Relaxed surfaces of GaFeCo4 (P3m1)

Miller indices refer to the conventional cell with roughly a = 4.0 Å, c = 4.9 Å. A slab's termination, or an adsorbate's site, needn't be the most stable one. Unless it was free, the lattice is the bulk crystal's, which may come from another functional.

A (01-12) slab (20 Co, 5 Fe and 5 Ga atoms, net moment 45.7 μB), relaxed in RPBE with the first 6 atoms held:
30
Lattice="4.0598 0 0 0 8.6334 0 0 0 22.34" pbc="T T F"
Co 2.03 7.179 11.15
Co 2.03 1.423 11.151
Co 0 2.835 11.189
Co 2.03 4.273 11.19
Ga 0 5.734 11.159
Fe 0 8.603 11.17
Ga 0 8.596 6.852
Fe 0 2.873 7.135
Co 2.03 1.39 7.187
Co 2.03 4.374 7.156
Co 0 5.762 7.155
Co 2.03 7.131 7.207
Co 0 1.379 9.126
Ga 2.03 2.867 9.136
Co 0 4.316 9.093
Fe 2.03 5.742 9.137
Co 0 7.224 9.109
Co 2.03 8.617 9.129
Co 0 1.45 13.2
Fe 2.03 2.827 13.217
Co 0 4.276 13.226
Co 0 7.117 13.235
Ga 2.03 8.61 13.16
Co 2.03 5.696 13.256
Co 2.03 4.274 15.146
Co 2.03 7.166 15.149
Co 0 8.592 15.15
Co 2.03 1.362 15.168
Fe 0 5.714 15.241
Ga 0 2.809 15.458

A (01-12) slab with O added as an adsorbate (40 Co, 10 Fe, 10 Ga and 1 O atoms, net moment 91.5 μB), relaxed in RPBE with the first 36 atoms held:
61
Lattice="8.1196 0 0 0 8.6334 0 0 0 22.34" pbc="T T F"
Ga 0 2.809 5.632
Ga 4.06 2.809 5.632
Fe 0 5.714 5.849
Fe 4.06 5.714 5.849
Co 2.03 1.362 5.922
Co 6.09 1.362 5.922
Co 2.03 4.274 5.944
Co 6.09 4.274 5.944
Co 2.03 7.166 5.941
Co 6.09 7.166 5.941
Co 0 8.592 5.94
Co 4.06 8.592 5.94
Co 2.03 5.696 7.834
Co 6.09 5.696 7.834
Co 0 1.45 7.89
Co 4.06 1.45 7.89
Fe 2.03 2.827 7.872
Fe 6.09 2.827 7.872
Co 0 4.276 7.864
Co 4.06 4.276 7.864
Co 0 7.117 7.855
Co 4.06 7.117 7.855
Ga 2.03 8.61 7.93
Ga 6.09 8.61 7.93
Co 2.03 1.423 9.939
Co 6.09 1.423 9.939
Co 0 2.835 9.901
Co 4.06 2.835 9.901
Co 2.03 4.273 9.9
Co 6.09 4.273 9.9
Ga 0 5.734 9.931
Ga 4.06 5.734 9.931
Co 2.03 7.179 9.94
Co 6.09 7.179 9.94
Fe 0 8.603 9.92
Fe 4.06 8.603 9.92
Co 0 1.375 11.94
Co 2.04 8.62 11.921
Co 6.08 8.62 11.921
Co 4.06 1.39 11.961
Ga 2.019 2.882 11.97
Ga 6.1 2.882 11.97
Co 0 4.329 11.987
Co 4.06 4.32 12.029
Fe 2.024 5.733 11.973
Fe 6.096 5.733 11.973
Co 0 7.222 11.98
Co 4.06 7.223 11.982
Co 2.041 1.351 13.874
Co 6.079 1.351 13.874
Co 4.06 5.771 13.936
Co 2.047 7.183 13.858
Co 6.073 7.183 13.858
Fe 0 2.734 13.977
Fe 4.06 2.857 13.956
Co 1.998 4.366 14.008
Co 6.121 4.366 14.008
Co 0 5.926 14.018
Ga 0 8.609 14.236
Ga 4.06 8.607 14.278
O 0 4.311 15.001

A (01-12) slab with O added as an adsorbate (40 Co, 10 Fe, 10 Ga and 1 O atoms, net moment 91 μB), relaxed in RPBE with the first 36 atoms held:
61
Lattice="8.1196 0 0 0 8.6334 0 0 0 22.34" pbc="T T F"
Ga 0 2.809 5.632
Ga 4.06 2.809 5.632
Fe 0 5.714 5.849
Fe 4.06 5.714 5.849
Co 2.03 1.362 5.922
Co 6.09 1.362 5.922
Co 2.03 4.274 5.944
Co 6.09 4.274 5.944
Co 2.03 7.166 5.941
Co 6.09 7.166 5.941
Co 0 8.592 5.94
Co 4.06 8.592 5.94
Co 2.03 5.696 7.834
Co 6.09 5.696 7.834
Co 0 1.45 7.89
Co 4.06 1.45 7.89
Fe 2.03 2.827 7.872
Fe 6.09 2.827 7.872
Co 0 4.276 7.864
Co 4.06 4.276 7.864
Co 0 7.117 7.855
Co 4.06 7.117 7.855
Ga 2.03 8.61 7.93
Ga 6.09 8.61 7.93
Co 2.03 1.423 9.939
Co 6.09 1.423 9.939
Co 0 2.835 9.901
Co 4.06 2.835 9.901
Co 2.03 4.273 9.9
Co 6.09 4.273 9.9
Ga 0 5.734 9.931
Ga 4.06 5.734 9.931
Co 2.03 7.179 9.94
Co 6.09 7.179 9.94
Fe 0 8.603 9.92
Fe 4.06 8.603 9.92
Ga 6.097 2.867 11.947
Fe 6.094 5.739 11.941
Co 2.021 8.614 11.921
Co 6.092 8.626 11.945
Co 4.056 1.375 11.953
Co 8.117 1.389 11.965
Ga 2.025 2.881 11.972
Co 4.061 4.313 11.998
Co 8.114 4.328 11.998
Fe 2.026 5.741 11.97
Co 4.064 7.226 11.974
Co 8.11 7.204 11.996
Co 2.063 1.325 13.865
Co 6.136 1.391 13.885
Fe 4.091 2.838 13.943
Co 6.027 4.368 13.919
Co 4.073 5.789 13.93
Co 6.141 7.129 13.854
Co 2.061 7.198 13.86
Fe 0.032 2.858 14.036
Co 2.158 4.366 13.988
Co 0.015 5.778 14.039
Ga 0.013 8.601 14.245
Ga 4.124 8.595 14.245
O 0.632 4.305 15.097

A (01-12) slab with O added as an adsorbate (40 Co, 10 Fe, 10 Ga and 1 O atoms, net moment 91 μB), relaxed in RPBE with the first 36 atoms held:
61
Lattice="8.1196 0 0 0 8.6334 0 0 0 22.34" pbc="T T F"
Ga 0 8.596 5.602
Ga 4.06 8.596 5.602
Co 2.03 1.39 5.937
Co 6.09 1.39 5.937
Fe 0 2.873 5.885
Fe 4.06 2.873 5.885
Co 2.03 4.374 5.906
Co 6.09 4.374 5.906
Co 0 5.762 5.905
Co 4.06 5.762 5.905
Co 2.03 7.131 5.957
Co 6.09 7.131 5.957
Co 0 4.316 7.843
Co 4.06 4.316 7.843
Co 0 1.379 7.876
Co 4.06 1.379 7.876
Ga 2.03 2.867 7.886
Ga 6.09 2.867 7.886
Fe 2.03 5.742 7.887
Fe 6.09 5.742 7.887
Co 0 7.224 7.859
Co 4.06 7.224 7.859
Co 2.03 8.617 7.879
Co 6.09 8.617 7.879
Co 2.03 1.423 9.901
Co 6.09 1.423 9.901
Co 0 2.835 9.939
Co 4.06 2.835 9.939
Co 2.03 4.273 9.94
Co 6.09 4.273 9.94
Ga 0 5.734 9.909
Ga 4.06 5.734 9.909
Co 2.03 7.179 9.9
Co 6.09 7.179 9.9
Fe 0 8.603 9.92
Fe 4.06 8.603 9.92
Co 4.062 1.457 11.944
Fe 2.027 2.827 11.937
Ga 2.035 8.595 11.936
Ga 6.098 8.61 11.902
Co 0.002 1.424 11.964
Fe 6.1 2.829 11.951
Co 0 4.287 11.977
Co 4.068 4.274 11.964
Co 2.027 5.703 12.005
Co 6.107 5.693 11.989
Co 0.003 7.12 11.989
Co 4.068 7.116 11.987
Co 2.056 1.435 13.895
Co 6.125 1.362 13.892
Co 2.057 4.235 13.864
Co 6.126 4.277 13.876
Co 6.018 7.163 13.878
Co 4.072 8.628 13.888
Fe 4.081 5.681 13.984
Co 2.145 7.157 13.953
Co 8.118 8.622 14.033
Fe 0.019 5.721 14.058
Ga 0.006 2.825 14.194
Ga 4.109 2.82 14.213
O 0.64 7.191 15.093

A (01-12) slab (40 Co, 10 Fe and 10 Ga atoms, net moment 90.9 μB), relaxed in RPBE with the first 36 atoms held:
60
Lattice="8.1196 0 0 0 8.6334 0 0 0 22.34" pbc="T T F"
Ga 0 2.809 5.632
Ga 4.06 2.809 5.632
Fe 0 5.714 5.849
Fe 4.06 5.714 5.849
Co 2.03 1.362 5.922
Co 6.09 1.362 5.922
Co 2.03 4.274 5.944
Co 6.09 4.274 5.944
Co 2.03 7.166 5.941
Co 6.09 7.166 5.941
Co 0 8.592 5.94
Co 4.06 8.592 5.94
Co 2.03 5.696 7.834
Co 6.09 5.696 7.834
Co 0 1.45 7.89
Co 4.06 1.45 7.89
Fe 2.03 2.827 7.872
Fe 6.09 2.827 7.872
Co 0 4.276 7.864
Co 4.06 4.276 7.864
Co 0 7.117 7.855
Co 4.06 7.117 7.855
Ga 2.03 8.61 7.93
Ga 6.09 8.61 7.93
Co 2.03 1.423 9.939
Co 6.09 1.423 9.939
Co 0 2.835 9.901
Co 4.06 2.835 9.901
Co 2.03 4.273 9.9
Co 6.09 4.273 9.9
Ga 0 5.734 9.931
Ga 4.06 5.734 9.931
Co 2.03 7.179 9.94
Co 6.09 7.179 9.94
Fe 0 8.603 9.92
Fe 4.06 8.603 9.92
Co 4.058 1.378 11.963
Co 8.119 1.378 11.963
Ga 2.029 2.865 11.952
Ga 6.089 2.865 11.953
Co 4.059 4.314 11.998
Co 8.118 4.314 11.996
Fe 2.028 5.742 11.952
Fe 6.089 5.742 11.952
Co 4.059 7.224 11.982
Co 8.117 7.227 11.981
Co 2.028 8.619 11.955
Co 6.087 8.62 11.955
Co 2.026 1.391 13.901
Co 6.088 1.387 13.902
Co 2.027 4.369 13.93
Co 6.089 4.371 13.933
Co 4.057 5.762 13.937
Co 8.118 5.761 13.929
Co 2.028 7.132 13.878
Co 6.087 7.132 13.878
Fe 4.056 2.87 13.959
Fe 8.115 2.87 13.956
Ga 4.059 8.599 14.245
Ga 8.117 8.598 14.25
